Relaxed structures from a DFT study of As on B's site in BAs (F-43m)

They can include metastable forms, forms that only their symmetry keeps from distorting, and reference structures, such as a clean host or a free molecule. Many lattices were held, and may come from another functional. Learned potentials proposed many of the starting structures, and made any amorphous part.

A supercell with the defect (109 As and 107 B atoms), relaxed in r2SCAN:
216
Lattice="0 14.3535 0 -14.3535 0 0 0 0 14.3535" pbc="T T T"
B -9.569 0.001 -0.001
B 0.001 -0.001 0
B -11.96 2.392 -0.001
B -2.39 2.388 -0.001
B -4.784 4.783 -0.001
B -7.178 7.178 -0.001
B -2.391 7.177 0.001
B -14.352 9.571 0.003
B -9.573 9.572 -0.001
B -4.785 9.57 0.001
B -11.962 11.962 0
B -2.391 11.963 0.003
As -13.157 1.195 1.195
As -8.374 1.197 1.194
As -3.589 1.185 1.186
As -10.764 3.587 1.195
As -5.982 3.584 1.19
As -1.193 3.584 1.191
As -13.148 5.978 1.185
As -8.378 5.98 1.19
As -3.588 5.979 1.194
As -10.777 8.373 1.186
As -5.983 8.373 1.194
As -1.194 8.372 1.195
As -13.159 10.766 1.197
As -8.377 10.769 1.191
As -3.589 10.767 1.196
As -10.766 13.158 1.195
As -5.983 13.168 1.186
As -1.195 13.156 1.197
B -11.962 0 2.392
B -7.179 0.001 2.388
B -9.569 2.392 2.389
B -4.786 2.366 2.364
B 0.001 2.39 2.391
B -11.96 4.782 2.388
B -7.18 4.782 2.385
B -2.389 4.78 2.381
B -14.333 7.177 2.373
B -9.595 7.176 2.365
B -4.787 7.174 2.39
B -11.964 9.57 2.39
B -7.182 9.573 2.381
B -2.394 9.567 2.395
B -9.571 11.962 2.391
B -4.785 11.981 2.372
B -0.001 11.96 2.394
B -2.391 14.351 2.391
As -3.587 3.548 3.548
As -8.412 8.375 3.549
As -10.766 1.196 3.585
As -5.981 1.19 3.583
As -1.193 1.189 3.586
As -13.152 3.583 3.584
As -8.374 3.587 3.586
As -10.772 5.979 3.582
As -5.987 5.975 3.583
As -1.164 5.974 3.557
As -13.157 8.372 3.587
As -3.594 8.369 3.593
As -10.772 10.768 3.586
As -5.986 10.797 3.557
As -1.2 10.761 3.592
As -13.159 13.156 3.588
As -8.377 13.162 3.585
As -3.589 13.157 3.587
B -4.789 4.723 4.728
B -7.238 7.172 4.728
B -2.348 7.169 4.741
B -4.792 9.613 4.741
B -9.573 0.001 4.782
B -4.785 -0.001 4.783
B -11.961 2.388 4.782
B -7.179 2.387 4.78
B -2.387 2.382 4.78
B -14.342 4.779 4.781
B -9.574 4.783 4.78
B -11.962 7.177 4.783
B -9.579 9.574 4.78
B -0.003 9.567 4.787
B -11.964 11.963 4.783
B -7.182 11.972 4.781
B -2.394 11.959 4.787
B -14.352 14.35 4.783
As -3.378 5.734 5.771
As -6.227 8.582 5.771
As -13.148 1.184 5.981
As -8.376 1.192 5.978
As -3.587 1.192 5.979
As -1.156 3.549 5.979
As -10.77 3.584 5.977
As -5.982 3.578 5.974
As -13.156 5.979 5.981
As -8.383 5.981 5.974
As -10.769 8.375 5.979
As -1.2 8.368 5.986
As -13.157 10.766 5.981
As -8.412 10.805 5.979
As -3.593 10.761 5.984
As -10.777 13.167 5.981
As -5.983 13.159 5.981
As -1.194 13.158 5.982
As -4.735 7.226 7.128
B -11.958 0.003 7.176
B -7.178 0.001 7.176
B -2.391 -0.001 7.177
B -14.325 2.366 7.177
B -9.581 2.38 7.171
B -4.782 2.388 7.175
B -2.335 4.723 7.181
B -11.961 4.783 7.176
B -7.208 4.754 7.162
B -14.351 7.174 7.18
B -9.574 7.179 7.174
B -11.962 9.57 7.177
B -7.238 9.625 7.181
B -2.348 9.613 7.185
B -14.333 11.981 7.177
B -9.595 11.989 7.177
B -4.787 11.963 7.18
As -10.769 1.192 8.373
As -5.981 1.194 8.372
As -1.19 1.19 8.373
As -13.152 3.584 8.374
As -8.393 3.569 8.371
As -3.581 3.578 8.375
As -10.768 5.981 8.372
As -1.19 5.975 8.379
As -13.156 8.373 8.375
As -8.383 8.379 8.373
As -10.772 10.771 8.375
As -5.987 10.771 8.379
As -1.163 10.797 8.379
As -13.148 13.168 8.375
As -8.378 13.164 8.373
As -3.588 13.159 8.375
As -6.123 5.84 8.513
As -3.378 8.583 8.619
B -14.349 0.001 9.572
B -9.569 0.002 9.57
B -4.784 0.001 9.57
B -11.959 2.392 9.569
B -7.176 2.39 9.568
B -2.387 2.387 9.57
B -14.346 4.782 9.572
B -9.572 4.785 9.568
B -4.77 4.754 9.599
B -11.961 7.178 9.57
B -7.208 7.192 9.599
B -2.335 7.172 9.63
B -14.342 9.573 9.575
B -9.574 9.574 9.571
B -4.789 9.625 9.63
B -11.96 11.965 9.571
B -7.18 11.969 9.571
B -2.389 11.972 9.574
As -13.156 1.197 10.766
As -8.374 1.196 10.766
As -3.586 1.193 10.769
As -10.765 3.587 10.766
As -5.978 3.568 10.785
As -1.195 3.588 10.766
As -13.152 5.98 10.77
As -8.393 5.983 10.785
As -3.581 5.979 10.776
As -10.77 8.376 10.769
As -5.982 8.38 10.775
As -1.156 8.374 10.804
As -13.152 10.769 10.771
As -8.374 10.768 10.766
As -3.587 10.806 10.805
As -10.764 13.158 10.766
As -5.982 13.163 10.769
As -1.193 13.162 10.769
B -11.96 0.001 11.961
B -7.177 0.003 11.961
B -2.39 0.001 11.965
B -14.351 2.392 11.961
B -9.567 2.394 11.96
B -4.779 2.38 11.973
B -11.959 4.784 11.961
B -7.176 4.785 11.964
B -2.388 4.783 11.967
B -14.325 7.176 11.987
B -9.581 7.182 11.973
B -4.782 7.179 11.965
B -11.961 9.572 11.965
B -7.179 9.574 11.966
B -2.387 9.573 11.971
B -9.569 11.964 11.962
B -4.786 11.99 11.987
B 0.001 11.962 11.963
As -10.765 1.196 13.157
As -5.981 1.192 13.162
As -1.194 1.196 13.158
As -13.156 3.587 13.156
As -8.374 3.587 13.158
As -3.586 3.585 13.16
As -10.769 5.981 13.161
As -5.981 5.981 13.16
As -1.19 5.98 13.163
As -13.148 8.373 13.17
As -8.376 8.375 13.161
As -3.586 8.374 13.161
As -10.765 10.768 13.157
As -5.981 10.771 13.163
As -1.193 10.768 13.164
As -13.157 13.158 13.158
As -8.374 13.159 13.157
As -3.589 13.167 13.169
B -4.783 0.003 14.351
B -7.177 2.392 14.351
B -14.349 4.782 14.352
B -9.569 4.784 14.351
B -11.958 7.178 14.351
B -7.179 11.965 14.352

The perfect crystal (BAs), relaxed in r2SCAN with the lattice held:
{"group": "R3m", "cell": {"a": 3.383, "c": 8.287}, "sites": [["As", "3a", 0, 0, 0.7499], ["B", "3a", 0, 0, 0.0001]]}
